Relaxed structures from a DFT study of S on Se's site in free-standing monolayer 1T-ZrSe2

They can include metastable forms and reference structures, such as a clean host or a free molecule. Learned potentials proposed many of the starting structures, and made any amorphous part.

A slab (SSe127Zr64), relaxed in r2SCAN+rVV10:
192
Lattice="30.3431 0 0 -15.1715 26.2779 0 0 0 19" pbc="T T F"
Se 1.91 1.087 7.915
Se 5.694 1.095 7.946
Se 24.648 1.095 7.944
Se 28.433 1.087 7.914
Se 0.001 4.395 7.914
Se 3.789 4.377 7.937
Se 22.758 4.38 7.949
Se 26.556 4.377 7.935
Se -1.899 7.669 7.944
Se 1.899 7.669 7.944
Se 24.654 7.664 7.95
Se -11.376 24.084 7.947
Se 11.377 24.083 7.945
Se 15.172 24.093 7.937
Se 9.482 1.094 7.955
Se 13.275 1.095 7.954
Se 17.068 1.095 7.954
Se 20.86 1.095 7.954
Se 7.585 4.38 7.951
Se 11.379 4.38 7.954
Se 15.171 4.38 7.954
Se 18.964 4.38 7.954
Se 5.689 7.663 7.951
Se 9.482 7.665 7.955
Se 13.275 7.664 7.954
Se 17.068 7.664 7.954
Se 20.861 7.664 7.954
Se 3.793 10.95 7.955
Se 7.586 10.949 7.955
Se 11.379 10.949 7.954
Se 15.171 10.949 7.954
Se 18.964 10.949 7.954
Se 22.757 10.949 7.954
Se -3.793 10.95 7.955
Se 0 10.951 7.955
Se -5.689 14.234 7.954
Se -1.897 14.234 7.955
Se 1.896 14.234 7.955
Se 5.689 14.234 7.954
Se 9.482 14.234 7.954
Se 13.275 14.234 7.954
Se 17.068 14.234 7.954
Se 20.861 14.234 7.954
Se -7.586 17.519 7.954
Se -3.793 17.519 7.954
Se 0 17.519 7.954
Se 3.793 17.519 7.954
Se 7.586 17.519 7.954
Se 11.379 17.519 7.954
Se 15.172 17.519 7.955
Se 18.964 17.519 7.954
Se -9.482 20.803 7.956
Se -5.689 20.803 7.954
Se -1.896 20.803 7.954
Se 1.896 20.803 7.954
Se 5.689 20.803 7.954
Se 9.482 20.803 7.955
Se 13.276 20.803 7.952
Se 17.067 20.803 7.952
Se -7.585 24.087 7.956
Se -3.793 24.088 7.955
Se 0 24.088 7.954
Se 3.793 24.088 7.954
Se 7.585 24.087 7.955
Zr 0.001 0.027 9.494
Zr 3.79 0.002 9.501
Zr 7.585 0 9.52
Zr 11.379 0 9.52
Zr 15.172 0 9.52
Zr 18.964 0 9.52
Zr 22.76 0 9.518
Zr 26.554 0.003 9.497
Zr -1.88 3.275 9.494
Zr 1.875 3.276 9.491
Zr 5.681 3.283 9.508
Zr 9.48 3.284 9.518
Zr 13.275 3.285 9.52
Zr 17.068 3.285 9.52
Zr 20.861 3.284 9.518
Zr 24.658 3.286 9.505
Zr -3.789 6.565 9.506
Zr 0.002 6.567 9.497
Zr 3.792 6.565 9.508
Zr 7.585 6.567 9.517
Zr 11.379 6.569 9.519
Zr 15.172 6.569 9.52
Zr 18.964 6.569 9.52
Zr 22.76 6.569 9.516
Zr -5.689 9.854 9.518
Zr -1.896 9.853 9.518
Zr 1.896 9.853 9.518
Zr 5.689 9.854 9.519
Zr 9.482 9.854 9.52
Zr 13.275 9.854 9.52
Zr 17.068 9.854 9.52
Zr 20.861 9.855 9.519
Zr -7.586 13.139 9.52
Zr -3.793 13.139 9.521
Zr 0 13.139 9.521
Zr 3.793 13.139 9.52
Zr 7.586 13.139 9.52
Zr 11.379 13.139 9.52
Zr 15.171 13.139 9.52
Zr 18.964 13.139 9.52
Zr -9.482 16.424 9.52
Zr -5.689 16.424 9.52
Zr -1.896 16.424 9.52
Zr 1.896 16.424 9.52
Zr 5.689 16.424 9.52
Zr 9.482 16.424 9.52
Zr 13.275 16.424 9.52
Zr 17.068 16.424 9.52
Zr -11.379 19.71 9.52
Zr -7.586 19.708 9.52
Zr -3.793 19.708 9.52
Zr 0 19.708 9.52
Zr 3.793 19.708 9.52
Zr 7.586 19.708 9.52
Zr 11.38 19.711 9.519
Zr 15.171 19.711 9.518
Zr -13.28 23 9.507
Zr -9.485 22.994 9.521
Zr -5.69 22.993 9.521
Zr -1.896 22.993 9.52
Zr 1.896 22.993 9.52
Zr 5.69 22.993 9.521
Zr 9.484 22.994 9.519
Zr 13.279 23.002 9.507
S 0 2.19 10.858
Se 3.773 2.193 11.065
Se 7.579 2.193 11.079
Se 11.379 2.191 11.084
Se 15.172 2.19 11.085
Se 18.964 2.19 11.085
Se 22.766 2.193 11.077
Se 26.57 2.192 11.063
Se -1.889 5.457 11.063
Se 1.888 5.456 11.063
Se 5.682 5.471 11.076
Se 9.481 5.474 11.083
Se 13.275 5.475 11.085
Se 17.068 5.475 11.085
Se 20.862 5.474 11.082
Se 24.66 5.47 11.075
Se 0 8.749 11.075
Se -3.791 8.751 11.078
Se 3.791 8.751 11.078
Se 7.585 8.758 11.084
Se 11.379 8.759 11.085
Se 15.171 8.759 11.085
Se 18.964 8.759 11.085
Se 22.759 8.758 11.083
Se -5.69 12.043 11.085
Se -1.897 12.042 11.085
Se 1.897 12.042 11.085
Se 5.69 12.043 11.085
Se 9.482 12.044 11.085
Se 13.275 12.044 11.085
Se 17.068 12.044 11.085
Se 20.861 12.044 11.085
Se -7.586 15.329 11.085
Se -3.793 15.329 11.085
Se 0 15.329 11.085
Se 3.793 15.329 11.085
Se 7.586 15.329 11.085
Se 11.379 15.329 11.085
Se 15.172 15.329 11.085
Se 18.964 15.329 11.085
Se -9.482 18.613 11.085
Se -5.689 18.613 11.085
Se -1.896 18.613 11.085
Se 1.896 18.613 11.085
Se 5.689 18.613 11.085
Se 9.482 18.613 11.085
Se 13.276 18.615 11.084
Se 17.067 18.614 11.084
Se -11.385 21.903 11.08
Se -7.587 21.899 11.086
Se -3.793 21.898 11.085
Se 0 21.898 11.085
Se 3.793 21.898 11.085
Se 7.588 21.899 11.085
Se 11.385 21.903 11.079
Se 15.172 21.906 11.077
Se -13.288 25.199 11.064
Se -9.491 25.188 11.078
Se -5.691 25.184 11.085
Se -1.896 25.183 11.085
Se 1.896 25.183 11.085
Se 5.691 25.184 11.085
Se 9.491 25.188 11.075
Se 13.286 25.199 11.063
